Relaxed structures from a DFT study of one Ru atom on free-standing monolayer 1H-WS2 with one S vacancy in the upper face

They can include metastable forms and reference structures, such as a clean host or a free molecule. Learned potentials proposed many of the starting structures, and made any amorphous part.

A slab (RuS53W27), relaxed in r2SCAN+rVV10:
81
Lattice="14.2655 8.2362 0 -14.2655 8.2362 0 0 0 17" pbc="T T F"
Ru 12.602 9.195 6.266
S -14.181 8.186 7.349
S -1.586 2.885 7.425
S 10.97 8.164 7.417
S 1.617 2.736 7.516
S -11.088 8.26 7.534
S -1.562 13.701 7.515
S 1.568 13.706 7.534
S -4.771 2.754 7.552
S -9.51 5.49 7.579
S -6.345 5.5 7.595
S -3.182 5.512 7.582
S 0.02 5.52 7.571
S 3.178 5.494 7.596
S 6.334 5.486 7.601
S -7.926 8.241 7.599
S -4.759 8.241 7.61
S -1.585 8.243 7.601
S 1.591 8.242 7.606
S 4.749 8.236 7.61
S 7.901 8.235 7.582
S -9.499 10.984 7.592
S -6.343 10.973 7.607
S -3.169 10.972 7.596
S 0.003 10.969 7.592
S 3.165 10.978 7.599
S 6.33 10.98 7.595
S -4.771 13.694 7.571
W -1.516 0.877 8.933
W 1.516 0.886 9.031
W -0.011 14.713 9.03
W -3.178 3.642 9.107
W 0.029 3.634 9.075
W 3.166 3.644 9.138
W -6.34 3.659 9.144
W -11.128 6.424 9.101
W -1.582 6.398 9.144
W 7.934 6.406 9.144
W -9.529 9.153 9.147
W 9.524 9.166 9.106
W -1.573 11.907 9.138
W 1.574 11.91 9.147
W -3.131 14.629 9.074
W -7.938 6.409 9.155
W -4.757 6.405 9.163
W 1.59 6.403 9.159
W 4.755 6.402 9.17
W -6.347 9.149 9.174
W -3.168 9.152 9.17
W 0.001 9.152 9.167
W 3.168 9.157 9.174
W 6.34 9.152 9.163
W -7.926 11.894 9.167
W -4.751 11.893 9.159
W 4.746 11.904 9.155
S -1.533 2.623 10.572
S 1.533 2.66 10.649
S 11.23 8.251 10.57
S -1.537 13.813 10.648
S -4.733 2.731 10.688
S 4.737 2.737 10.718
S -0.001 5.442 10.687
S -9.553 5.514 10.697
S -6.348 5.484 10.717
S -3.156 5.456 10.7
S 3.161 5.466 10.721
S 6.355 5.494 10.724
S 9.552 5.516 10.686
S -11.205 8.239 10.655
S -7.954 8.233 10.724
S -4.755 8.231 10.734
S -1.582 8.221 10.724
S 1.583 8.231 10.732
S 4.759 8.237 10.734
S 7.964 8.24 10.7
S -6.337 10.985 10.732
S -3.154 11 10.721
S -0.002 11 10.718
S 3.158 11.007 10.724
S 6.342 10.99 10.717
S 1.527 13.818 10.654

A slab (RuS53W27), relaxed in r2SCAN+rVV10:
81
Lattice="14.2655 8.2362 0 -14.2655 8.2362 0 0 0 17" pbc="T T F"
Ru -0.009 3.625 6.282
S -1.692 2.638 7.416
S 0 16.445 7.398
S 1.642 2.681 7.488
S 0.007 5.545 7.516
S -11.083 8.209 7.51
S 11.088 8.213 7.516
S -1.567 13.698 7.527
S 1.564 13.697 7.527
S -6.345 5.467 7.584
S -3.182 5.468 7.559
S 3.18 5.471 7.568
S 6.343 5.471 7.586
S -7.92 8.214 7.576
S -4.757 8.219 7.59
S -1.594 8.224 7.584
S 1.594 8.229 7.587
S 4.757 8.219 7.597
S 7.924 8.217 7.583
S -9.492 10.961 7.569
S -6.336 10.958 7.587
S -3.166 10.963 7.584
S -0.001 10.958 7.58
S 3.166 10.962 7.587
S 6.336 10.956 7.591
S 9.492 10.962 7.571
S -4.762 13.699 7.568
S 4.76 13.695 7.567
W -12.746 9.088 8.998
W 12.743 9.066 9.015
W -0.005 14.709 9.031
W -3.168 3.631 9.11
W 0.005 3.593 9.054
W 3.169 3.631 9.116
W -7.935 6.386 9.14
W -4.756 6.38 9.143
W -1.607 6.371 9.129
W 1.599 6.377 9.129
W 4.754 6.38 9.148
W 7.934 6.387 9.144
W -9.526 9.126 9.118
W -0.002 9.131 9.146
W 9.532 9.129 9.126
W -7.923 11.874 9.146
W -4.748 11.88 9.145
W -1.574 11.893 9.134
W 1.572 11.893 9.135
W 4.748 11.88 9.147
W 7.923 11.873 9.148
W -3.146 14.632 9.094
W 3.142 14.63 9.091
W -6.346 9.129 9.151
W -3.17 9.137 9.153
W 3.169 9.138 9.158
W 6.346 9.13 9.156
S -1.522 2.641 10.604
S 1.525 2.639 10.615
S -0.005 5.403 10.644
S -11.2 8.22 10.63
S 11.197 8.215 10.646
S -1.534 13.797 10.65
S 1.53 13.799 10.648
S -3.164 5.443 10.696
S 3.158 5.445 10.701
S -6.346 5.471 10.707
S 6.346 5.469 10.71
S -7.953 8.216 10.702
S -4.756 8.211 10.712
S -1.584 8.2 10.705
S 1.579 8.204 10.708
S 4.756 8.211 10.718
S 7.955 8.217 10.706
S -9.526 10.946 10.691
S -6.337 10.964 10.711
S -3.156 10.981 10.709
S -0.002 10.975 10.705
S 3.155 10.984 10.712
S 6.337 10.965 10.715
S 9.533 10.953 10.695
S -4.721 13.725 10.689
S 4.719 13.728 10.687

A slab (RuS53W27, net moment 2 μB), relaxed in r2SCAN+rVV10:
81
Lattice="14.2655 8.2362 0 -14.2655 8.2362 0 0 0 17" pbc="T T F"
S -13.647 8.055 6.567
S 10.491 8.058 6.757
S -1.605 13.682 6.876
S -4.94 13.602 7.041
S 1.753 13.585 6.957
S 1.615 2.775 7.147
S -9.426 5.462 7.145
Ru 12.696 8.097 7.075
S -10.942 8.263 7.092
S -3.195 10.949 7.106
S 0.025 10.943 7.094
S -4.766 2.778 7.186
S -1.572 2.763 7.228
S 4.755 2.752 7.21
S -6.321 5.494 7.206
S -3.168 5.499 7.214
S 0.01 5.518 7.199
S 3.163 5.487 7.223
S 6.27 5.47 7.204
S -7.894 8.231 7.203
S -4.76 8.232 7.198
S -1.585 8.229 7.178
S 1.596 8.231 7.197
S 4.727 8.217 7.228
S 7.774 8.232 7.176
S -6.388 10.941 7.189
S 3.217 10.935 7.169
S 6.347 10.973 7.209
W 0.193 14.67 8.298
W 10.949 6.371 8.423
W -12.664 9.076 8.547
W -11.066 6.398 8.622
W -1.569 11.933 8.578
W 7.887 6.381 8.715
W 9.434 9.147 8.67
W -3.163 9.17 8.728
W -0.001 9.171 8.722
W -4.77 11.884 8.689
W 1.6 11.901 8.657
W 4.76 11.897 8.745
W 3.162 3.643 8.77
W -6.337 3.666 8.77
W -3.168 3.666 8.775
W 0.015 3.682 8.754
W -7.911 6.402 8.761
W -4.751 6.419 8.773
W -1.578 6.421 8.765
W 1.584 6.419 8.776
W 4.73 6.395 8.797
W -6.336 9.142 8.773
W 6.298 9.15 8.788
W -9.486 9.15 8.755
W 3.16 9.152 8.775
W -7.939 11.886 8.775
W -1.42 1.083 8.867
S -1.51 13.928 9.926
S 11.132 8.191 10.101
S 1.515 13.839 10.115
S -11.19 8.201 10.209
S -3.112 11.063 10.224
S -0.03 11.068 10.214
S -4.7 13.747 10.2
S 1.545 2.605 10.251
S -6.335 5.495 10.337
S -3.171 5.508 10.33
S 0.012 5.508 10.33
S 6.347 5.485 10.335
S -7.929 8.225 10.338
S 7.929 8.217 10.293
S -4.727 8.263 10.327
S -1.581 8.276 10.303
S 1.557 8.269 10.326
S 9.508 10.939 10.304
S -9.523 10.964 10.341
S -6.314 10.991 10.313
S 3.135 11.025 10.294
S 6.33 10.998 10.336
S 4.714 13.748 10.278
S -1.555 2.887 10.433
S 3.142 5.467 10.352
S 4.727 8.235 10.362

A slab (RuS53W27, net moment 2 μB), relaxed in r2SCAN+rVV10:
81
Lattice="14.2655 8.2362 0 -14.2655 8.2362 0 0 0 17" pbc="T T F"
S 13.648 8.057 6.566
S -10.49 8.061 6.757
S 1.606 13.684 6.874
S -1.752 13.587 6.956
S 4.941 13.604 7.04
S -1.615 2.776 7.147
S 9.427 5.464 7.144
Ru -12.695 8.101 7.075
S 10.943 8.265 7.091
S -0.024 10.945 7.093
S 3.195 10.951 7.105
S -4.755 2.753 7.209
S 1.572 2.762 7.229
S 4.767 2.779 7.186
S -6.269 5.471 7.203
S -3.162 5.489 7.222
S -0.009 5.52 7.198
S 3.169 5.501 7.213
S 6.322 5.495 7.205
S -7.773 8.234 7.175
S -4.726 8.219 7.227
S -1.596 8.232 7.196
S 1.586 8.231 7.177
S 4.76 8.234 7.197
S 7.895 8.232 7.202
S -3.216 10.937 7.168
S 6.389 10.943 7.188
S -6.346 10.974 7.208
W -0.192 14.672 8.297
W -10.948 6.372 8.422
W 12.664 9.078 8.547
W 11.066 6.4 8.621
W 1.57 11.935 8.577
W -7.886 6.383 8.714
W -9.432 9.149 8.669
W 0.002 9.173 8.722
W 3.164 9.172 8.727
W -4.759 11.899 8.744
W -1.599 11.904 8.656
W 4.771 11.885 8.688
W -3.162 3.645 8.769
W -6.326 3.652 8.774
W -0.015 3.684 8.753
W 3.169 3.668 8.775
W 6.338 3.668 8.769
W -4.729 6.397 8.797
W -1.583 6.42 8.775
W 1.579 6.423 8.764
W 4.752 6.421 8.772
W 7.912 6.404 8.759
W 6.336 9.144 8.772
W -6.297 9.152 8.787
W -3.159 9.154 8.774
W 9.486 9.152 8.754
W 1.42 1.084 8.869
S 1.511 13.93 9.926
S -11.13 8.193 10.1
S -1.514 13.841 10.114
S 11.19 8.203 10.208
S 0.031 11.07 10.213
S 3.113 11.065 10.223
S 4.701 13.749 10.199
S -1.544 2.607 10.251
S -6.346 5.487 10.334
S -0.011 5.51 10.329
S 3.172 5.51 10.329
S 6.336 5.497 10.336
S 9.552 5.514 10.277
S -7.928 8.219 10.293
S 7.929 8.226 10.337
S -1.556 8.271 10.326
S 1.581 8.278 10.302
S 4.728 8.265 10.326
S -9.507 10.941 10.303
S -6.329 11 10.335
S -3.134 11.027 10.293
S 6.314 10.993 10.312
S 9.523 10.966 10.34
S 1.555 2.89 10.434
S -3.141 5.469 10.352
S -4.726 8.237 10.361

A slab (RuS53W27), relaxed in r2SCAN+rVV10:
81
Lattice="14.2655 8.2362 0 -14.2655 8.2362 0 0 0 17" pbc="T T F"
S -14.259 8.236 6.74
S -1.585 2.76 6.805
S 1.599 2.755 6.804
S -9.485 5.48 6.844
S 0.009 5.509 6.842
S -11.069 8.231 6.803
S 11.085 8.234 6.805
S -4.763 13.715 6.843
S -1.583 13.716 6.804
S 1.606 13.712 6.803
S -4.748 2.745 6.851
S -6.325 5.489 6.862
S -3.164 5.493 6.859
S 3.18 5.486 6.863
S 6.341 5.487 6.865
S -7.911 8.236 6.858
S -4.744 8.237 6.87
S -1.578 8.242 6.865
S 1.595 8.24 6.865
S 4.762 8.232 6.87
S 7.929 8.235 6.859
S -9.502 10.981 6.855
S -6.335 10.976 6.865
S -3.158 10.981 6.863
S 0.008 10.98 6.855
S 3.18 10.976 6.858
S 6.353 10.974 6.862
W -1.543 0.894 8.324
W -12.702 9.13 8.324
W 0.011 14.677 8.324
W -3.154 3.65 8.407
W 3.166 3.643 8.412
W -6.328 3.657 8.424
W 0.006 3.654 8.377
W -11.092 6.408 8.376
W -7.916 6.404 8.419
W -4.743 6.403 8.429
W -1.575 6.404 8.42
W 1.592 6.403 8.421
W 4.759 6.399 8.432
W 7.934 6.403 8.42
W -9.513 9.147 8.407
W -6.334 9.149 8.43
W 6.352 9.147 8.429
W 9.53 9.148 8.407
W -3.159 9.156 8.432
W 0.009 9.156 8.426
W 3.178 9.153 8.43
W -7.921 11.892 8.426
W -4.746 11.898 8.421
W -1.568 11.914 8.412
W 1.59 11.907 8.407
W 4.764 11.895 8.419
W -3.158 14.646 8.377
S -1.532 2.683 9.933
S 1.537 2.672 9.941
S -11.158 8.227 9.934
S 11.177 8.227 9.933
S -1.542 13.81 9.941
S 1.564 13.792 9.935
S -4.732 2.736 9.977
S -9.519 5.499 9.966
S -6.333 5.488 9.988
S -3.151 5.474 9.983
S 0.007 5.469 9.968
S 3.166 5.47 9.985
S 6.351 5.487 9.99
S -7.934 8.233 9.983
S -4.746 8.236 9.994
S -1.574 8.234 9.99
S 1.591 8.234 9.989
S 4.763 8.234 9.994
S 7.952 8.234 9.983
S -9.517 10.969 9.98
S -6.332 10.983 9.989
S -3.151 11.001 9.985
S 0.011 10.999 9.98
S 3.171 10.997 9.983
S 6.35 10.982 9.988
S -4.729 13.737 9.969
Ru -0.004 0.009 10.26

A slab (RuS53W27), relaxed in r2SCAN+rVV10:
81
Lattice="14.2655 8.2362 0 -14.2655 8.2362 0 0 0 17" pbc="T T F"
Ru -12.606 9.184 6.267
S -0.089 16.41 7.349
S 1.581 2.875 7.421
S -10.976 8.152 7.42
S -1.622 2.724 7.516
S 11.083 8.247 7.534
S -1.572 13.694 7.534
S 1.558 13.688 7.516
S -6.339 5.473 7.601
S -3.183 5.481 7.596
S -0.025 5.507 7.571
S 3.177 5.499 7.582
S 6.34 5.487 7.595
S -7.905 8.222 7.582
S -4.754 8.223 7.61
S -1.596 8.229 7.606
S 1.58 8.23 7.601
S 4.754 8.228 7.61
S 7.921 8.228 7.598
S -9.499 10.977 7.552
S -6.334 10.967 7.595
S -3.17 10.966 7.598
S -0.008 10.956 7.591
S 3.165 10.959 7.596
S 6.339 10.959 7.606
S 9.494 10.971 7.592
S -4.76 13.713 7.578
S 4.766 13.681 7.571
W -12.753 9.098 8.933
W 12.744 9.11 9.03
W 0.006 14.701 9.03
W -3.171 3.631 9.138
W -0.035 3.621 9.075
W 3.173 3.629 9.107
W -7.938 6.393 9.144
W 1.577 6.385 9.144
W 9.524 9.14 9.146
W -9.527 9.153 9.107
W -7.93 11.883 9.144
W -1.578 11.898 9.146
W 1.569 11.894 9.138
W -3.142 14.647 9.101
W 3.127 14.616 9.075
W -4.76 6.389 9.17
W -1.595 6.391 9.159
W 4.752 6.392 9.163
W 7.933 6.396 9.155
W -6.345 9.139 9.163
W -3.173 9.145 9.173
W -0.006 9.139 9.166
W 3.163 9.139 9.169
W 6.343 9.136 9.173
W -4.75 11.892 9.155
W 4.747 11.879 9.158
W 7.921 11.881 9.166
S -1.538 2.647 10.649
S 1.527 2.609 10.571
S -11.233 8.238 10.571
S 1.533 13.8 10.648
S -0.004 5.429 10.687
S 3.151 5.443 10.7
S -6.359 5.481 10.724
S -3.166 5.453 10.721
S 6.343 5.471 10.717
S -7.967 8.227 10.7
S -4.764 8.224 10.733
S -1.588 8.218 10.731
S 1.577 8.208 10.724
S 4.75 8.218 10.733
S 7.949 8.22 10.724
S 11.2 8.226 10.654
S -9.538 10.955 10.688
S -6.346 10.977 10.717
S -3.162 10.994 10.724
S -0.003 10.987 10.718
S 3.149 10.987 10.721
S 6.333 10.972 10.731
S 9.524 10.96 10.718
S -4.717 13.738 10.697
S 4.709 13.738 10.686
S -1.532 13.806 10.654

A slab (S53W27), relaxed in r2SCAN+rVV10:
80
Lattice="14.2655 8.2362 0 -14.2655 8.2362 0 0 0 17" pbc="T T F"
S 0 16.442 6.856
S -1.598 2.698 6.957
S 1.597 2.698 6.957
S -6.34 5.462 7.017
S -3.173 5.456 7.011
S 0 5.463 6.997
S 3.172 5.456 7.011
S 6.339 5.462 7.017
S -11.105 8.225 6.957
S -7.928 8.21 7.011
S -4.755 8.206 7.023
S -1.586 8.206 7.017
S 1.586 8.206 7.017
S 4.755 8.206 7.023
S 7.928 8.21 7.011
S 11.104 8.225 6.957
S 0 10.948 7.008
S -9.507 10.953 7.008
S -6.34 10.95 7.017
S -3.165 10.952 7.011
S 3.165 10.952 7.011
S 6.339 10.95 7.017
S 9.507 10.953 7.008
S -4.757 13.696 6.997
S -1.564 13.695 6.957
S 1.564 13.695 6.957
S 4.757 13.696 6.997
W 0 3.596 8.525
W -12.751 9.08 8.471
W 12.751 9.08 8.471
W -3.14 14.629 8.525
W 3.14 14.629 8.525
W 0 14.694 8.471
W -3.16 3.611 8.561
W 3.16 3.611 8.561
W -7.935 6.38 8.571
W -4.753 6.371 8.582
W -1.584 6.366 8.571
W 1.583 6.366 8.571
W 4.753 6.371 8.582
W 7.934 6.379 8.571
W -9.532 9.122 8.561
W -6.346 9.121 8.582
W -3.167 9.126 8.582
W 0 9.123 8.577
W 3.167 9.126 8.582
W 6.345 9.121 8.582
W 9.532 9.122 8.561
W -7.927 11.866 8.577
W -4.748 11.873 8.571
W -1.573 11.885 8.561
W 1.573 11.885 8.561
W 4.747 11.873 8.571
W 7.926 11.866 8.577
S -1.536 2.629 10.081
S 1.535 2.629 10.081
S -3.159 5.438 10.135
S 0 5.419 10.115
S 3.158 5.438 10.135
S -6.348 5.462 10.139
S 6.348 5.462 10.139
S -11.195 8.206 10.081
S -7.951 8.207 10.135
S -4.755 8.206 10.144
S -1.582 8.199 10.139
S 1.582 8.199 10.139
S 4.755 8.206 10.144
S 7.95 8.207 10.135
S 11.195 8.206 10.081
S -9.525 10.943 10.132
S 9.525 10.943 10.132
S -6.336 10.958 10.139
S -3.156 10.973 10.135
S 0 10.969 10.132
S 3.156 10.973 10.135
S 6.335 10.958 10.139
S -4.719 13.718 10.115
S 4.719 13.718 10.115
S -1.535 13.783 10.081
S 1.535 13.783 10.081
